Relaxed structures: I4/mmm TiGa3(112) on Im-3m Nb(110)

3 cells of TiGa3(112) on 11 of Nb(110), with [1-10] along [1-13]; the film is strained by +3.0% and +1.0% in the plane and −0.6% along its normal. The learned potential PET-MAD placed the film on the substrate, for up to three pairs of terminations. DFT then relaxed up to 6 Å on each side of the interface, with the rest of the substrate held and the rest of the film rigid, and the same atoms of each slab alone.

The interface (54 Ga, 55 Nb and 18 Ti atoms), relaxed in r2SCAN+rVV10:
127
Lattice="0.951 5.3795 0 -15.2155 2.6897 0 0 0 36" pbc="T T F"
Nb -12.365 2.686 6.574
Nb -9.512 2.686 6.574
Nb -6.659 2.686 6.574
Nb -3.806 2.686 6.574
Nb -0.954 2.686 6.574
Nb -13.316 5.376 6.574
Nb -10.463 5.376 6.574
Nb -7.61 5.376 6.574
Nb -4.757 5.376 6.574
Nb -1.904 5.376 6.574
Nb 0.949 5.376 6.574
Nb -4.757 1.343 8.8
Nb -1.904 1.343 8.8
Nb -14.267 4.033 8.8
Nb -11.414 4.033 8.8
Nb -8.561 4.033 8.8
Nb -5.708 4.033 8.8
Nb -2.855 4.033 8.8
Nb -0.002 4.033 8.8
Nb -12.365 6.723 8.8
Nb -9.512 6.723 8.8
Nb -6.659 6.723 8.8
Nb 0 0 11.146
Nb -12.363 2.69 11.146
Nb -9.51 2.69 11.146
Nb -6.657 2.69 11.146
Nb -3.804 2.69 11.146
Nb -0.951 2.69 11.146
Nb -13.313 5.38 11.146
Nb -10.461 5.38 11.146
Nb -7.608 5.38 11.146
Nb -4.755 5.38 11.146
Nb -1.902 5.38 11.146
Nb -1.899 1.369 13.426
Nb -14.245 4.035 13.444
Nb -2.837 4.04 13.448
Nb -12.352 6.701 13.444
Nb -4.76 1.349 13.455
Nb -11.428 4.034 13.455
Nb -8.576 3.996 13.517
Nb -5.702 4.032 13.472
Nb 0.01 4.043 13.472
Nb -9.527 6.723 13.457
Nb -6.675 6.681 13.458
Nb -1.862 5.519 15.737
Nb -14.261 8.003 15.682
Nb -6.533 2.559 15.839
Nb -12.384 2.698 15.774
Nb -9.446 2.719 15.815
Nb -3.78 2.69 15.815
Nb -0.963 2.679 15.812
Nb -7.717 5.289 15.758
Nb -4.764 5.333 15.779
Nb -10.545 5.442 15.821
Nb -13.357 5.296 15.875
Ga 0.362 3.545 18.023
Ga -2.327 4.282 17.974
Ga -6.646 6.101 18.022
Ga -11.959 6.692 18.035
Ga -2.244 1.678 18.052
Ti -14.857 3.437 18.102
Ga -4.945 3.86 18.086
Ga -12.167 4.041 18.096
Ga -9.527 4.757 18.123
Ti -4.919 1.145 18.169
Ti -10.146 2.004 18.195
Ga -7.553 3.278 18.17
Ga -0.839 1.901 20.318
Ga -0.376 4.59 20.321
Ti -13.295 5.522 20.267
Ga -3.555 0.903 20.367
Ga -8.645 1.929 20.389
Ga -13.671 2.831 20.37
Ga -5.925 2.823 20.386
Ti -3.205 3.612 20.364
Ga -10.96 3.694 20.389
Ti -8.197 4.651 20.409
Ga -5.424 5.532 20.372
Ga -10.529 6.374 20.376
Ti -2.214 0.719 22.606
Ti -7.29 1.678 22.626
Ga -4.508 2.531 22.607
Ti -12.358 2.558 22.629
Ga -1.743 3.407 22.601
Ga -9.594 3.457 22.632
Ga -14.654 4.345 22.595
Ga -6.802 4.362 22.626
Ga -4.048 5.215 22.62
Ga -11.915 5.256 22.594
Ga -9.124 6.137 22.618
Ga -14.18 7.03 22.562
Ga -0.828 0.51 24.853
Ga -5.9 1.407 24.853
Ga -10.972 2.303 24.853
Ga -3.124 2.297 24.856
Ga -8.196 3.194 24.856
Ti -0.352 3.199 24.853
Ga -13.268 4.091 24.856
Ti -5.423 4.096 24.853
Ti -10.495 4.992 24.853
Ga -2.647 4.998 24.855
Ga -7.719 5.895 24.855
Ga -12.791 6.791 24.855
Ga -4.039 3.853 27.017
Ga -9.111 4.749 27.017
Ga -14.183 5.646 27.017
Ga -1.728 2.066 27.088
Ga -6.799 2.962 27.088
Ga -11.871 3.859 27.088
Ga -1.257 4.74 27.089
Ga -6.329 5.637 27.089
Ga -11.401 6.533 27.089
Ti -4.474 1.154 27.196
Ti -9.546 2.05 27.196
Ti -14.618 2.947 27.196
Ti -2.698 3.614 29.179
Ti -7.77 4.51 29.179
Ti -12.841 5.407 29.179
Ga -0.291 1.901 29.336
Ga -5.363 2.797 29.336
Ga -10.435 3.694 29.336
Ga 0.154 4.406 29.337
Ga -4.918 5.303 29.337
Ga -9.99 6.199 29.337
Ga -2.803 0.859 29.449
Ga -7.875 1.756 29.449
Ga -12.947 2.652 29.449

The strained slab of I4/mmm TiGa3(112) alone (54 Ga and 18 Ti atoms), relaxed in r2SCAN+rVV10:
72
Lattice="0.951 5.3795 0 -15.2155 2.6897 0 0 0 25.6" pbc="T T F"
Ga 0.265 3.082 7.045
Ga -4.813 3.98 7.046
Ga -9.88 4.875 7.045
Ga -2.259 2.061 7.186
Ga -7.333 2.958 7.185
Ga -12.404 3.854 7.186
Ga -1.754 4.908 7.187
Ga -6.83 5.805 7.186
Ga -11.9 6.701 7.186
Ti -4.989 1.237 7.332
Ti -10.061 2.134 7.332
Ti -15.132 3.03 7.332
Ti -3.15 3.687 9.306
Ti -8.222 4.584 9.309
Ti -13.293 5.48 9.309
Ga -0.829 1.872 9.447
Ga -5.902 2.769 9.447
Ga -10.973 3.666 9.447
Ga -0.348 4.596 9.447
Ga -5.421 5.494 9.447
Ga -10.492 6.389 9.447
Ga -3.56 0.986 9.489
Ga -8.632 1.882 9.489
Ga -13.703 2.779 9.489
Ga -1.745 3.44 11.649
Ga -6.817 4.336 11.65
Ga -11.888 5.233 11.65
Ti -2.207 0.748 11.71
Ti -7.279 1.644 11.71
Ti -12.351 2.541 11.71
Ga -4.501 2.552 11.678
Ga -9.573 3.449 11.678
Ga -14.645 4.345 11.678
Ga -4.03 5.219 11.678
Ga -9.102 6.115 11.678
Ga -14.174 7.012 11.678
Ga -0.817 0.503 13.921
Ga -5.889 1.4 13.921
Ga -10.961 2.296 13.921
Ga -3.114 2.291 13.924
Ga -8.185 3.187 13.924
Ti -0.341 3.192 13.921
Ga -13.257 4.084 13.924
Ti -5.413 4.089 13.921
Ti -10.485 4.985 13.921
Ga -2.637 4.991 13.923
Ga -7.708 5.888 13.923
Ga -12.78 6.784 13.923
Ga -4.029 3.846 16.085
Ga -9.1 4.742 16.085
Ga -14.172 5.639 16.085
Ga -1.717 2.059 16.156
Ga -6.789 2.955 16.156
Ga -11.86 3.852 16.156
Ga -1.246 4.733 16.157
Ga -6.318 5.63 16.157
Ga -11.39 6.526 16.157
Ti -4.463 1.147 16.264
Ti -9.535 2.044 16.264
Ti -14.607 2.94 16.264
Ti -2.687 3.607 18.247
Ti -7.759 4.503 18.247
Ti -12.83 5.4 18.247
Ga -0.28 1.894 18.404
Ga -5.352 2.791 18.404
Ga -10.424 3.687 18.404
Ga 0.165 4.399 18.405
Ga -4.907 5.296 18.405
Ga -9.979 6.193 18.405
Ga -2.792 0.852 18.517
Ga -7.864 1.749 18.517
Ga -12.936 2.646 18.517
